Relaxed structures from a DFT study of Al(CH3)F adsorbed on Al-terminated Al3Ti(110)

They can include metastable forms and reference structures, such as a clean host or a free molecule. Learned potentials proposed many of the starting structures, and made any amorphous part.

A slab (Al67CFH3Ti18), relaxed in rev-vdW-DF2 with the first 48 atoms held:
90
Lattice="10.842 0 0 -2.7105 12.9145 0 0 0 25" pbc="T T F"
Al 1.355 2.152 6
Al 4.066 2.152 6
Al 6.776 2.152 6
Al 9.487 2.152 6
Al -1.355 6.457 6
Al 1.355 6.457 6
Al 4.066 6.457 6
Al 6.776 6.457 6
Al -1.355 10.762 6
Al 1.355 10.762 6
Al 4.066 10.762 6
Al 6.776 10.762 6
Al 0 0 7.355
Ti 2.711 0 7.355
Al 5.421 0 7.355
Ti 8.132 0 7.355
Ti 0 4.305 7.355
Al 2.71 4.305 7.355
Ti 5.421 4.305 7.355
Al 8.132 4.305 7.355
Al 0 8.61 7.355
Ti 2.711 8.61 7.355
Al 5.421 8.61 7.355
Ti 8.131 8.61 7.355
Al 1.355 2.152 8.71
Al 4.066 2.152 8.71
Al 6.776 2.152 8.71
Al 9.487 2.152 8.71
Al -1.355 6.457 8.71
Al 1.355 6.457 8.71
Al 4.066 6.457 8.71
Al 6.776 6.457 8.71
Al -1.355 10.762 8.71
Al 1.355 10.762 8.71
Al 4.066 10.762 8.71
Al 6.776 10.762 8.71
Ti 0 0 10.066
Al 2.711 0 10.066
Ti 5.421 0 10.066
Al 8.132 0 10.066
Al 0 4.305 10.066
Ti 2.71 4.305 10.066
Al 5.421 4.305 10.066
Ti 8.132 4.305 10.066
Ti 0 8.61 10.066
Al 2.711 8.61 10.066
Ti 5.421 8.61 10.066
Al 8.131 8.61 10.066
Al 9.483 2.149 11.415
Al 1.349 2.151 11.408
Al 4.062 2.155 11.408
Al 6.775 2.16 11.385
Al -1.354 6.456 11.408
Al 1.357 6.454 11.408
Al 4.066 6.458 11.406
Al 6.777 6.459 11.41
Al -1.356 10.758 11.387
Al 1.355 10.759 11.405
Al 4.062 10.766 11.389
Al 6.771 10.763 11.427
Ti -0.004 4.295 12.792
Ti 5.415 4.311 12.785
Ti 2.715 8.609 12.778
Ti 8.143 8.616 12.788
Ti -0.006 12.913 12.78
Ti 5.401 12.911 12.794
Al 5.39 0.014 12.917
Al 8.134 12.874 12.918
Al 2.704 4.305 12.969
Al 8.127 4.3 12.978
Al 0.012 8.593 12.955
Al 5.434 8.637 12.988
Al 6.73 2.177 14.011
Al -1.306 10.743 14.026
Al 4.02 10.755 14.003
Al 1.348 2.138 14.061
Al 4.046 2.149 14.064
Al 9.491 2.137 14.056
Al 1.356 6.456 14.064
Al 4.07 6.46 14.056
Al 6.782 6.466 14.063
Al 9.483 6.458 14.062
Al 1.356 10.765 14.058
Al 6.858 10.713 14.168
Al 5.447 12.762 15.476
F 6.673 11.398 15.909
C 7.483 0.384 17.242
H 6.577 1.005 17.173
H 8.243 0.969 17.786
H 4.536 12.415 17.855

A slab (Al67CFH3Ti18), relaxed in rev-vdW-DF2 with the first 48 atoms held:
90
Lattice="10.842 0 0 -2.7105 12.9145 0 0 0 25" pbc="T T F"
Al 1.355 2.152 6
Al 4.066 2.152 6
Al 6.776 2.152 6
Al 9.487 2.152 6
Al -1.355 6.457 6
Al 1.355 6.457 6
Al 4.066 6.457 6
Al 6.776 6.457 6
Al -1.355 10.762 6
Al 1.355 10.762 6
Al 4.066 10.762 6
Al 6.776 10.762 6
Al 0 0 7.355
Ti 2.711 0 7.355
Al 5.421 0 7.355
Ti 8.132 0 7.355
Ti 0 4.305 7.355
Al 2.71 4.305 7.355
Ti 5.421 4.305 7.355
Al 8.132 4.305 7.355
Al 0 8.61 7.355
Ti 2.711 8.61 7.355
Al 5.421 8.61 7.355
Ti 8.131 8.61 7.355
Al 1.355 2.152 8.71
Al 4.066 2.152 8.71
Al 6.776 2.152 8.71
Al 9.487 2.152 8.71
Al -1.355 6.457 8.71
Al 1.355 6.457 8.71
Al 4.066 6.457 8.71
Al 6.776 6.457 8.71
Al -1.355 10.762 8.71
Al 1.355 10.762 8.71
Al 4.066 10.762 8.71
Al 6.776 10.762 8.71
Ti 0 0 10.066
Al 2.711 0 10.066
Ti 5.421 0 10.066
Al 8.132 0 10.066
Al 0 4.305 10.066
Ti 2.71 4.305 10.066
Al 5.421 4.305 10.066
Ti 8.132 4.305 10.066
Ti 0 8.61 10.066
Al 2.711 8.61 10.066
Ti 5.421 8.61 10.066
Al 8.131 8.61 10.066
Al 1.357 2.145 11.385
Al 4.07 2.15 11.408
Al 6.783 2.154 11.408
Al 9.491 2.156 11.415
Al -1.35 6.457 11.427
Al 1.359 6.453 11.389
Al 4.067 6.46 11.405
Al 6.777 6.461 11.388
Al -1.356 10.76 11.41
Al 1.355 10.761 11.406
Al 4.064 10.766 11.408
Al 6.775 10.763 11.408
Ti 8.136 0.01 12.793
Ti 0.021 4.309 12.793
Ti 5.428 4.307 12.78
Ti 2.706 8.611 12.778
Ti 8.12 8.603 12.788
Ti 0.006 12.908 12.785
Al 2.742 4.291 12.917
Al 8.13 4.345 12.918
Al 0.005 0.005 12.978
Al 5.428 0 12.969
Al -0.012 8.582 12.988
Al 5.409 8.626 12.955
Al 1.402 2.128 14.011
Al 1.402 6.467 14.001
Al 6.728 6.477 14.026
Al 4.086 2.156 14.064
Al 6.784 2.167 14.061
Al 9.483 2.169 14.057
Al 4.066 6.455 14.058
Al -1.36 10.753 14.063
Al 1.352 10.759 14.056
Al 4.066 10.764 14.064
Al 6.781 10.761 14.062
Al 9.406 6.505 14.169
Al -0.016 4.46 15.475
F 9.593 5.818 15.909
H 1.593 3.329 17.161
C 0.68 3.938 17.237
H -0.067 3.348 17.793
H 0.913 4.828 17.843

A slab (Al67CFH3Ti18), relaxed in rev-vdW-DF2 with the first 48 atoms held:
90
Lattice="10.842 0 0 -2.7105 12.9145 0 0 0 25" pbc="T T F"
Al 1.355 2.152 6
Al 4.066 2.152 6
Al 6.776 2.152 6
Al 9.487 2.152 6
Al -1.355 6.457 6
Al 1.355 6.457 6
Al 4.066 6.457 6
Al 6.776 6.457 6
Al -1.355 10.762 6
Al 1.355 10.762 6
Al 4.066 10.762 6
Al 6.776 10.762 6
Al 0 0 7.355
Ti 2.711 0 7.355
Al 5.421 0 7.355
Ti 8.132 0 7.355
Ti 0 4.305 7.355
Al 2.71 4.305 7.355
Ti 5.421 4.305 7.355
Al 8.132 4.305 7.355
Al 0 8.61 7.355
Ti 2.711 8.61 7.355
Al 5.421 8.61 7.355
Ti 8.131 8.61 7.355
Al 1.355 2.152 8.71
Al 4.066 2.152 8.71
Al 6.776 2.152 8.71
Al 9.487 2.152 8.71
Al -1.355 6.457 8.71
Al 1.355 6.457 8.71
Al 4.066 6.457 8.71
Al 6.776 6.457 8.71
Al -1.355 10.762 8.71
Al 1.355 10.762 8.71
Al 4.066 10.762 8.71
Al 6.776 10.762 8.71
Ti 0 0 10.066
Al 2.711 0 10.066
Ti 5.421 0 10.066
Al 8.132 0 10.066
Al 0 4.305 10.066
Ti 2.71 4.305 10.066
Al 5.421 4.305 10.066
Ti 8.132 4.305 10.066
Ti 0 8.61 10.066
Al 2.711 8.61 10.066
Ti 5.421 8.61 10.066
Al 8.131 8.61 10.066
Al 1.352 2.149 11.405
Al 4.066 2.152 11.409
Al 6.776 2.154 11.41
Al 9.484 2.153 11.407
Al -1.353 6.462 11.387
Al 1.356 6.454 11.403
Al 4.067 6.454 11.388
Al 6.781 6.457 11.43
Al -1.354 10.769 11.388
Al 1.358 10.766 11.409
Al 4.072 10.761 11.406
Al 6.78 10.757 11.411
Ti 2.716 0.003 12.784
Ti -0.006 4.304 12.78
Ti 5.409 4.311 12.787
Ti 2.716 8.607 12.779
Ti 8.152 8.607 12.795
Ti 5.427 12.908 12.794
Al 0.031 8.626 12.916
Al 5.418 8.566 12.918
Al 5.428 0.003 12.971
Al 2.696 4.288 12.954
Al 8.119 4.332 12.989
Al -2.706 12.907 12.974
Al 4.016 6.436 14.027
Al -1.312 6.452 14.001
Al -1.306 10.788 14.014
Al 1.351 2.151 14.06
Al 4.068 2.157 14.063
Al 6.774 2.16 14.064
Al 9.484 2.151 14.058
Al 1.354 6.462 14.055
Al 4.073 10.748 14.059
Al 6.772 10.744 14.053
Al 1.376 10.76 14.066
Al 6.692 6.404 14.171
Al 8.106 8.457 15.477
F 6.88 7.09 15.91
C 8.771 8.992 17.247
H -1.187 9.646 17.184
H 9.042 8.108 17.845
H 7.992 9.539 17.802
